Relaxed structures: I4/mcm Hf2Ge(101) on C2/m TaAs2(20-1)

4 cells of Hf2Ge(101) on 5 of TaAs2(20-1), with [1-1-1] along [152]; the film is strained by +3.4% and +1.1% in the plane and −1.0% along its normal. The learned potential PET-MAD placed the film on the substrate, for up to three pairs of terminations. DFT then relaxed up to 6 Å on each side of the interface, with the rest of the substrate held and the rest of the film rigid, and the same atoms of each slab alone.

The interface (60 As, 24 Ge, 48 Hf and 30 Ta atoms), relaxed in r2SCAN+rVV10:
162
Lattice="-8.5153 -6.8015 0 8.5153 -6.8015 0 0 0 38.4" pbc="T T F"
As -6.811 -7.466 7.006
As -3.405 -7.466 7.006
As 0.001 -7.466 7.006
As 3.407 -7.466 7.006
As 6.813 -7.466 7.006
As 0.001 -11.226 7.21
As -5.108 -4.424 7.21
As -1.702 -4.424 7.21
As 1.704 -4.424 7.21
As 5.11 -4.424 7.21
Ta -5.112 -9.343 7.892
Ta -1.706 -9.343 7.892
Ta 1.7 -9.343 7.892
Ta 5.106 -9.343 7.892
Ta -0.003 -2.541 7.892
Ta 0 -13.333 8.924
Ta -5.11 -6.531 8.924
Ta -1.703 -6.531 8.924
Ta 1.703 -6.531 8.924
Ta 5.109 -6.531 8.924
As -1.705 -11.394 9.528
As 1.701 -11.394 9.528
As -3.408 -4.592 9.528
As -0.002 -4.592 9.528
As 3.404 -4.592 9.528
As -3.405 -8.493 9.789
As 0.001 -8.493 9.789
As 3.407 -8.493 9.789
As -1.702 -1.692 9.789
As 1.704 -1.692 9.789
As 0 -13.6 11.651
As -5.109 -6.798 11.651
As -1.703 -6.798 11.651
As 1.703 -6.798 11.651
As 5.109 -6.798 11.651
As -1.703 -10.709 11.87
As 1.703 -10.709 11.87
As -3.406 -3.907 11.87
As 0 -3.907 11.87
As 3.406 -3.907 11.87
Ta -3.406 -8.758 12.471
Ta 0 -8.758 12.471
Ta 3.406 -8.758 12.471
Ta -1.703 -1.956 12.471
Ta 1.703 -1.956 12.471
Ta -6.812 -5.959 13.573
Ta -3.406 -5.959 13.573
Ta 0 -5.959 13.573
Ta 3.406 -5.959 13.573
Ta 6.812 -5.959 13.573
As -3.406 -10.809 14.173
As 0 -10.809 14.173
As 3.406 -10.809 14.173
As -1.703 -4.008 14.173
As 1.703 -4.008 14.173
As -5.109 -7.9 14.394
As -1.703 -7.889 14.416
As 1.702 -7.902 14.408
As 5.115 -7.908 14.395
As 0.002 -1.106 14.403
As 3.456 -6.296 16.233
As 6.841 -6.306 16.246
As -6.903 -6.24 16.273
As -3.41 -6.234 16.256
As 0.021 -6.243 16.256
As -3.377 -10.07 16.518
As 3.405 -10.116 16.482
As -1.689 -3.354 16.506
As 1.702 -3.325 16.485
As -0.03 -10.109 16.581
Ta 1.732 -8.191 17.144
Ta 5.1 -8.242 17.115
Ta -5.144 -8.148 17.09
Ta -1.701 -8.138 17.169
Ta 0.027 -1.425 17.163
Ta 5.181 -5.379 18.044
Ta -5.172 -5.365 18.073
Ta 1.803 -5.379 18.092
Ta -0.108 -12.167 18.249
Ta -1.73 -5.39 18.201
As 3.403 -3.435 18.763
As 1.671 -10.343 18.98
As 6.787 -7.489 18.956
As -3.511 -7.333 19.033
As 0.129 -7.09 19.025
As 0.064 -3.673 18.995
As -3.371 -3.48 18.991
As 3.519 -7.203 19.127
As -6.82 -7.111 19.146
As -1.953 -10.524 19.701
Hf -0.003 -8.999 20.696
Hf 0.099 -1.776 20.74
Hf -4.145 -5.262 20.772
Hf 4.279 -5.14 20.758
Ge -1.528 -6.285 21.091
Ge 7.124 -6.206 21.143
Ge 2.757 -2.838 21.135
Ge 2.792 -9.668 21.224
Hf 5.291 -8.522 21.196
Hf 1.175 -12.041 21.336
Hf 0.998 -5.132 21.255
Hf -3.202 -8.603 21.495
Hf -5.877 -7.379 22.745
Hf 2.55 -7.353 22.682
Hf -1.644 -3.925 22.678
Hf -1.639 -10.806 22.75
Ge 1.032 -9.799 23.105
Ge -3.217 -6.357 23.112
Ge 5.236 -6.381 23.064
Ge 0.99 -2.961 23.095
Hf -0.618 -7.476 23.442
Hf -4.874 -4.073 23.536
Hf 3.622 -4.035 23.493
Hf -0.611 -0.63 23.503
Hf -3.265 -8.699 24.725
Hf 5.223 -8.688 24.721
Hf 0.964 -5.307 24.711
Hf 0.972 -12.1 24.751
Ge -0.669 -9.771 25.141
Ge 3.583 -6.37 25.11
Ge -0.668 -2.961 25.118
Ge -4.923 -6.368 25.151
Hf 1.959 -8.684 25.49
Hf -2.299 -5.272 25.505
Hf 6.199 -5.297 25.501
Hf 1.939 -1.88 25.518
Hf -0.713 -7.427 26.766
Hf -4.971 -4.026 26.766
Hf 3.544 -4.026 26.766
Hf -0.713 -0.625 26.766
Ge -2.348 -9.755 27.173
Ge -6.606 -6.354 27.173
Ge 1.909 -6.354 27.173
Ge -2.349 -2.954 27.173
Hf 0.274 -10.829 27.554
Hf -3.983 -7.428 27.554
Hf 4.532 -7.428 27.554
Hf 0.274 -4.028 27.554
Hf 1.84 -8.679 28.818
Hf -2.418 -5.278 28.818
Hf 6.097 -5.278 28.818
Hf 1.839 -1.877 28.818
Ge 0.2 -13.14 29.189
Ge -4.057 -9.739 29.189
Ge 4.458 -9.739 29.189
Ge 0.2 -6.339 29.189
Hf -1.389 -8.698 29.635
Hf -5.647 -5.298 29.635
Hf 2.869 -5.298 29.635
Hf -1.389 -1.897 29.635
Hf 0.319 -10.805 30.743
Hf -3.939 -7.405 30.743
Hf 4.576 -7.405 30.743
Hf 0.318 -4.004 30.743
Ge 2.853 -9.668 31.381
Ge -1.405 -6.267 31.381
Ge 7.111 -6.267 31.381
Ge 2.853 -2.866 31.381
Hf -3.127 -10.928 31.459
Hf -7.385 -7.527 31.459
Hf 1.13 -7.527 31.459
Hf -3.127 -4.126 31.459

The strained slab of I4/mcm Hf2Ge(101) alone (24 Ge and 48 Hf atoms), relaxed in r2SCAN+rVV10:
72
Lattice="-8.5153 -6.8015 0 8.5153 -6.8015 0 0 0 24" pbc="T T F"
Ge 2.726 -9.775 6.707
Hf 0.039 -8.689 6.686
Ge -1.532 -6.374 6.707
Ge 6.983 -6.374 6.707
Hf -4.219 -5.288 6.686
Hf 4.297 -5.289 6.686
Ge 2.725 -2.974 6.707
Hf 0.039 -1.888 6.686
Hf 1.006 -12.068 7.402
Hf -3.252 -8.667 7.402
Hf 5.263 -8.667 7.402
Hf 1.006 -5.266 7.402
Hf -1.576 -10.802 8.489
Hf -5.834 -7.402 8.489
Hf 2.682 -7.402 8.489
Hf -1.576 -4.001 8.489
Ge 1.09 -9.757 8.95
Ge -3.167 -6.356 8.95
Ge 5.348 -6.356 8.95
Ge 1.09 -2.955 8.95
Hf -0.563 -7.419 9.307
Hf -4.82 -4.018 9.307
Hf 3.695 -4.018 9.307
Hf -0.563 -0.617 9.307
Hf 0.997 -12.072 10.592
Hf -3.261 -8.671 10.592
Hf 5.255 -8.671 10.592
Hf 0.997 -5.271 10.592
Ge -0.628 -9.744 10.955
Ge -4.886 -6.343 10.955
Ge 3.629 -6.343 10.955
Ge -0.629 -2.942 10.955
Hf 1.97 -8.663 11.38
Hf -2.287 -5.263 11.38
Hf 6.228 -5.262 11.38
Hf 1.97 -1.862 11.38
Hf -0.668 -7.397 12.611
Hf -4.925 -3.997 12.611
Hf 3.59 -3.996 12.611
Hf -0.667 -0.596 12.611
Ge -2.303 -9.726 13.018
Ge -6.56 -6.325 13.018
Ge 1.955 -6.325 13.018
Ge -2.303 -2.924 13.018
Hf 0.32 -10.8 13.399
Hf -3.938 -7.399 13.399
Hf 4.578 -7.399 13.399
Hf 0.32 -3.998 13.399
Hf 1.885 -8.649 14.663
Hf -2.372 -5.249 14.663
Hf 6.143 -5.249 14.663
Hf 1.885 -1.848 14.663
Ge 0.246 -13.111 15.034
Ge -4.011 -9.71 15.034
Ge 4.504 -9.71 15.034
Ge 0.246 -6.309 15.034
Hf -1.343 -8.669 15.481
Hf -5.601 -5.268 15.481
Hf 2.915 -5.268 15.481
Hf -1.343 -1.867 15.481
Hf 0.364 -10.776 16.588
Hf -3.893 -7.375 16.588
Hf 4.622 -7.375 16.588
Hf 0.364 -3.974 16.588
Ge 2.899 -9.638 17.226
Ge -1.359 -6.237 17.226
Ge 7.157 -6.237 17.226
Ge 2.899 -2.837 17.226
Hf -3.081 -10.898 17.304
Hf -7.339 -7.498 17.304
Hf 1.176 -7.498 17.304
Hf -3.081 -4.097 17.304
